Relaxed crystal structures

SrNb3O6 (P6322), relaxed in r2SCAN:
{"group": "P6_322", "cell": {"a": 5.099, "c": 12.535}, "sites": [["Sr", "2c", "1/3", "2/3", 0.25], ["Nb", "6g", 0.3285, 0, 0], ["O", "12i", 0.6622, -0.0028, 0.0993]]}

SrNb4O8 (P63/mmc), no spin, relaxed in r2SCAN:
{"group": "P6_3/mmc", "cell": {"a": 5.897, "c": 12.644}, "sites": [["Sr", "2a", 0, 0, 0], ["Nb", "2c", "1/3", "2/3", 0.25], ["Nb", "6h", 0.829, 0.658, 0.25], ["O", "12k", 0.1621, 0.3242, 0.1529], ["O", "4f", "1/3", "2/3", 0.6539]]}

Sr5Nb14O28 (P-6), relaxed in r2SCAN:
{"group": "P-6", "cell": {"a": 7.834, "c": 12.59}, "sites": [["Sr", "1a", 0, 0, 0], ["Sr", "1d", "1/3", "2/3", 0.5], ["Sr", "3k", 0.7497, 0.1254, 0.5], ["Nb", "2h", "1/3", "2/3", 0.2478], ["Nb", "6l", 0.6194, 0.5244, 0.2524], ["Nb", "6l", 0.0472, 0.8082, 0.2517], ["O", "2i", "2/3", "1/3", 0.1633], ["O", "6l", 0.9535, 0.1869, 0.1546], ["O", "6l", 0.3816, 0.4743, 0.1592], ["O", "2i", "2/3", "1/3", 0.3657], ["O", "6l", 0.9582, 0.1917, 0.3525], ["O", "6l", 0.3803, 0.4783, 0.3571]]}

SrNb3O6 (P-6), relaxed in r2SCAN:
{"group": "P-6", "cell": {"a": 7.801, "c": 18.977}, "sites": [["Sr", "1a", 0, 0, 0], ["Sr", "6l", 0.7202, 0.087, 0.3339], ["Nb", "2h", "1/3", "2/3", 0.1681], ["Nb", "6l", 0.6201, 0.5244, 0.1684], ["Nb", "6l", 0.0491, 0.8055, 0.1673], ["Nb", "1d", "1/3", "2/3", 0.5], ["Nb", "3k", 0.6188, 0.5244, 0.5], ["Nb", "3k", 0.0498, 0.8113, 0.5], ["O", "2i", "2/3", "1/3", 0.109], ["O", "6l", 0.9536, 0.1842, 0.1033], ["O", "6l", 0.3819, 0.4758, 0.1062], ["O", "2i", "2/3", "1/3", 0.2429], ["O", "6l", 0.9541, 0.1871, 0.2344], ["O", "6l", 0.3815, 0.477, 0.2344], ["O", "2i", "2/3", "1/3", 0.4281], ["O", "6l", 0.9521, 0.1892, 0.4333], ["O", "6l", 0.3803, 0.4758, 0.4344]]}

Sr5Nb16O32 (C2), relaxed in r2SCAN:
{"group": "C2", "cell": {"a": 10.267, "b": 11.813, "c": 12.593, "beta": 91.19}, "sites": [["Sr", "2a", 0, 0, 0], ["Sr", "2b", 0, 0.2152, 0.5], ["Sr", "2b", 0, 0.7129, 0.5], ["Sr", "4c", 0.2492, 0.4158, 0.4996], ["Nb", "4c", 0.1714, 0.0038, 0.252], ["Nb", "4c", 0.1727, 0.2524, 0.2501], ["Nb", "4c", 0.1717, 0.5037, 0.2484], ["Nb", "4c", 0.1726, 0.7507, 0.25], ["Nb", "4c", 0.4209, 0.1272, 0.2483], ["Nb", "4c", 0.4221, 0.3782, 0.2538], ["Nb", "4c", 0.4197, 0.6288, 0.2515], ["Nb", "4c", 0.4241, 0.8791, 0.2497], ["O", "4c", 0.3332, 0.002, 0.158], ["O", "4c", 0.3374, 0.2553, 0.1598], ["O", "4c", 0.3409, 0.5022, 0.1543], ["O", "4c", 0.3363, 0.7543, 0.1596], ["O", "4c", 0.0835, 0.1246, 0.1543], ["O", "4c", 0.0865, 0.3761, 0.1589], ["O", "4c", 0.086, 0.6296, 0.1571], ["O", "4c", 0.0841, 0.8803, 0.1563], ["O", "4c", 0.3429, 0.0055, 0.3514], ["O", "4c", 0.3397, 0.2547, 0.357], ["O", "4c", 0.3415, 0.5059, 0.3513], ["O", "4c", 0.3398, 0.7568, 0.3566], ["O", "4c", 0.0918, 0.1259, 0.3512], ["O", "4c", 0.0903, 0.3752, 0.3557], ["O", "4c", 0.092, 0.625, 0.3504], ["O", "4c", 0.0907, 0.875, 0.3567]]}

SrNb2O4 (Pbcm), no spin, relaxed in r2SCAN:
{"group": "Pbcm", "cell": {"a": 5.864, "b": 5.112, "c": 12.564}, "sites": [["Sr", "4c", 0.2058, 0.25, 0], ["Nb", "4d", 0.127, 0.614, 0.25], ["Nb", "4d", 0.6255, 0.6126, 0.25], ["O", "8e", 0.1187, 0.9434, 0.1446], ["O", "8e", 0.6194, 0.9495, 0.1483]]}

Sr5Rh16O32 (Cm), relaxed in r2SCAN:
{"group": "Cm", "cell": {"a": 10.636, "b": 12.281, "c": 11.392, "beta": 89.62}, "sites": [["Sr", "2a", 0, 0, 0], ["Sr", "2a", 0.1536, 0, 0.4926], ["Sr", "2a", 0.6509, 0, 0.4928], ["Sr", "4b", 0.3441, 0.2506, 0.506], ["Rh", "2a", 0.3296, 0, 0.2489], ["Rh", "2a", 0.8287, 0, 0.2526], ["Rh", "4b", 0.3285, 0.2489, 0.2439], ["Rh", "4b", 0.576, 0.1256, 0.2482], ["Rh", "4b", 0.5775, 0.3745, 0.2518], ["Rh", "2a", 0.1683, 0, 0.7515], ["Rh", "2a", 0.6674, 0, 0.7554], ["Rh", "4b", 0.1666, 0.2511, 0.7497], ["Rh", "4b", 0.4205, 0.1245, 0.7507], ["Rh", "4b", 0.4185, 0.3755, 0.7469], ["O", "2a", 0.1616, 0, 0.1658], ["O", "2a", 0.663, 0, 0.1749], ["O", "4b", 0.1603, 0.2486, 0.1707], ["O", "4b", 0.4114, 0.1231, 0.1642], ["O", "4b", 0.4131, 0.3772, 0.1616], ["O", "2a", -0.0077, 0, 0.3431], ["O", "2a", 0.4921, 0, 0.3405], ["O", "4b", -0.0079, 0.2503, 0.3387], ["O", "4b", 0.246, 0.1274, 0.3443], ["O", "4b", 0.2451, 0.3728, 0.3446], ["O", "2a", 0.0037, 0, 0.6582], ["O", "2a", 0.5044, 0, 0.6615], ["O", "4b", 0.004, 0.2503, 0.657], ["O", "4b", 0.2515, 0.1236, 0.6543], ["O", "4b", 0.2498, 0.3767, 0.6545], ["O", "2a", 0.3361, 0, 0.8275], ["O", "2a", 0.8371, 0, 0.8366], ["O", "4b", 0.3334, 0.2512, 0.824], ["O", "4b", 0.5846, 0.1256, 0.8354], ["O", "4b", 0.583, 0.3749, 0.8372]]}

SrRh3O6 (C2/m), relaxed in r2SCAN:
{"group": "C2/m", "cell": {"a": 5.314, "b": 9.187, "c": 5.924, "beta": 107.2}, "sites": [["Sr", "2c", 0, 0, 0.5], ["Rh", "2b", 0, 0.5, 0], ["Rh", "4g", 0, 0.1682, 0], ["O", "4i", 0.2226, 0, 0.1735], ["O", "8j", 0.2265, 0.3341, 0.1785]]}

Sr5Ir16O32 (Cm), relaxed in r2SCAN:
{"group": "Cm", "cell": {"a": 10.945, "b": 12.649, "c": 11.05, "beta": 89.47}, "sites": [["Sr", "2a", 0, 0, 0], ["Sr", "2a", 0.1524, 0, 0.4888], ["Sr", "2a", 0.6519, 0, 0.4894], ["Sr", "4b", 0.3432, 0.25, 0.5091], ["Ir", "2a", 0.3281, 0, 0.2491], ["Ir", "2a", 0.8269, 0, 0.2511], ["Ir", "4b", 0.3269, 0.2491, 0.2419], ["Ir", "4b", 0.5747, 0.1253, 0.2476], ["Ir", "4b", 0.5762, 0.3743, 0.2506], ["Ir", "2a", 0.1695, 0, 0.7542], ["Ir", "2a", 0.6682, 0, 0.7566], ["Ir", "4b", 0.1681, 0.251, 0.7502], ["Ir", "4b", 0.4215, 0.1246, 0.7513], ["Ir", "4b", 0.4197, 0.3751, 0.7477], ["O", "2a", 0.1618, 0, 0.1674], ["O", "2a", 0.6611, 0, 0.1759], ["O", "4b", 0.159, 0.2492, 0.1711], ["O", "4b", 0.4101, 0.1226, 0.1649], ["O", "4b", 0.4113, 0.3768, 0.162], ["O", "2a", -0.0095, 0, 0.338], ["O", "2a", 0.4904, 0, 0.3371], ["O", "4b", -0.0099, 0.2502, 0.3342], ["O", "4b", 0.2445, 0.128, 0.3393], ["O", "4b", 0.2443, 0.3724, 0.3392], ["O", "2a", 0.0056, 0, 0.6633], ["O", "2a", 0.5058, 0, 0.6654], ["O", "4b", 0.0056, 0.2503, 0.6607], ["O", "4b", 0.2519, 0.1227, 0.6594], ["O", "4b", 0.2511, 0.3772, 0.6594], ["O", "2a", 0.3377, 0, 0.8263], ["O", "2a", 0.8374, 0, 0.8348], ["O", "4b", 0.3341, 0.2506, 0.8228], ["O", "4b", 0.5857, 0.1261, 0.8349], ["O", "4b", 0.5844, 0.3737, 0.8365]]}

Sr5Rh16O32 (P1), relaxed in r2SCAN:
{"group": "P1", "cell": {"a": 9.186, "b": 6.158, "c": 10.897, "alpha": 89.99, "beta": 89.96, "gamma": 90.04}, "sites": [["Sr", "1a", 0.756, 0.125, 0.654], ["Sr", "1a", 0.7546, 0.6258, 0.6527], ["Sr", "1a", 0.2578, 0.1276, 0.8335], ["Sr", "1a", 0.233, 0.376, 0.3331], ["Sr", "1a", 0.733, 0.873, 0.1521], ["Rh", "1a", 0.4123, 0.1258, 0.0977], ["Rh", "1a", 0.4085, 0.6251, 0.0959], ["Rh", "1a", 0.9099, 0.1252, 0.3877], ["Rh", "1a", 0.9102, 0.6259, 0.3882], ["Rh", "1a", 0.5793, 0.3774, 0.8943], ["Rh", "1a", 0.5754, 0.8731, 0.8924], ["Rh", "1a", 0.0787, 0.3776, 0.593], ["Rh", "1a", 0.0826, 0.8737, 0.5914], ["Rh", "1a", 0.4323, 0.1254, 0.602], ["Rh", "1a", 0.4288, 0.6248, 0.6095], ["Rh", "1a", 0.9383, 0.1256, 0.8833], ["Rh", "1a", 0.9464, 0.6265, 0.8788], ["Rh", "1a", 0.556, 0.3755, 0.3757], ["Rh", "1a", 0.5452, 0.8745, 0.3785], ["Rh", "1a", 0.0476, 0.3762, 0.1076], ["Rh", "1a", 0.0588, 0.8758, 0.1103], ["O", "1a", 0.1929, 0.1302, 0.1453], ["O", "1a", 0.1923, 0.6218, 0.1452], ["O", "1a", 0.6905, 0.121, 0.339], ["O", "1a", 0.6911, 0.6294, 0.3404], ["O", "1a", 0.7995, 0.3782, 0.8347], ["O", "1a", 0.7983, 0.8732, 0.8357], ["O", "1a", 0.2936, 0.3735, 0.6437], ["O", "1a", 0.2947, 0.8767, 0.6443], ["O", "1a", 0.1064, 0.1263, 0.4733], ["O", "1a", 0.1081, 0.6256, 0.4718], ["O", "1a", 0.6071, 0.1243, 0.0119], ["O", "1a", 0.6055, 0.6258, 0.0126], ["O", "1a", 0.8775, 0.3756, 0.5104], ["O", "1a", 0.8799, 0.8756, 0.5102], ["O", "1a", 0.3823, 0.3747, 0.9773], ["O", "1a", 0.3795, 0.8762, 0.9771], ["O", "1a", 0.526, 0.1265, 0.7782], ["O", "1a", 0.5231, 0.6238, 0.7814], ["O", "1a", 0.0257, 0.1245, 0.7064], ["O", "1a", 0.0259, 0.6273, 0.7032], ["O", "1a", 0.4652, 0.3772, 0.2064], ["O", "1a", 0.4636, 0.8734, 0.2065], ["O", "1a", 0.964, 0.3762, 0.2794], ["O", "1a", 0.9653, 0.8752, 0.2793], ["O", "1a", 0.4143, 0.1274, 0.4187], ["O", "1a", 0.4163, 0.6221, 0.4245], ["O", "1a", 0.9164, 0.1229, 0.0674], ["O", "1a", 0.9187, 0.6291, 0.0624], ["O", "1a", 0.5717, 0.3758, 0.5636], ["O", "1a", 0.5709, 0.8744, 0.5644], ["O", "1a", 0.074, 0.3739, 0.926], ["O", "1a", 0.0748, 0.8785, 0.9268]]}

Sr5Rh16O32 (P2/m), relaxed in r2SCAN:
{"group": "P2/m", "cell": {"a": 5.312, "b": 24.501, "c": 5.93, "beta": 107.26}, "sites": [["Sr", "1c", 0, 0, 0.5], ["Sr", "2l", 0.5, 0.1876, 0.5], ["Sr", "2k", 0, 0.3764, 0.5], ["Rh", "1d", 0.5, 0, 0], ["Rh", "1e", 0.5, 0.5, 0], ["Rh", "2j", 0.5, 0.1245, 0], ["Rh", "2j", 0.5, 0.2507, 0], ["Rh", "2j", 0.5, 0.3751, 0], ["Rh", "2i", 0, 0.0631, 0], ["Rh", "2i", 0, 0.1875, 0], ["Rh", "2i", 0, 0.3121, 0], ["Rh", "2i", 0, 0.4377, 0], ["O", "2m", 0.223, 0, 0.1739], ["O", "2n", 0.2206, 0.5, 0.1596], ["O", "4o", 0.7266, 0.0623, 0.1782], ["O", "4o", 0.2267, 0.1252, 0.1783], ["O", "4o", 0.7229, 0.1875, 0.1739], ["O", "4o", 0.2263, 0.2498, 0.1775], ["O", "4o", 0.7268, 0.3129, 0.1779], ["O", "4o", 0.2254, 0.3745, 0.1755], ["O", "4o", 0.7242, 0.4374, 0.1763]]}
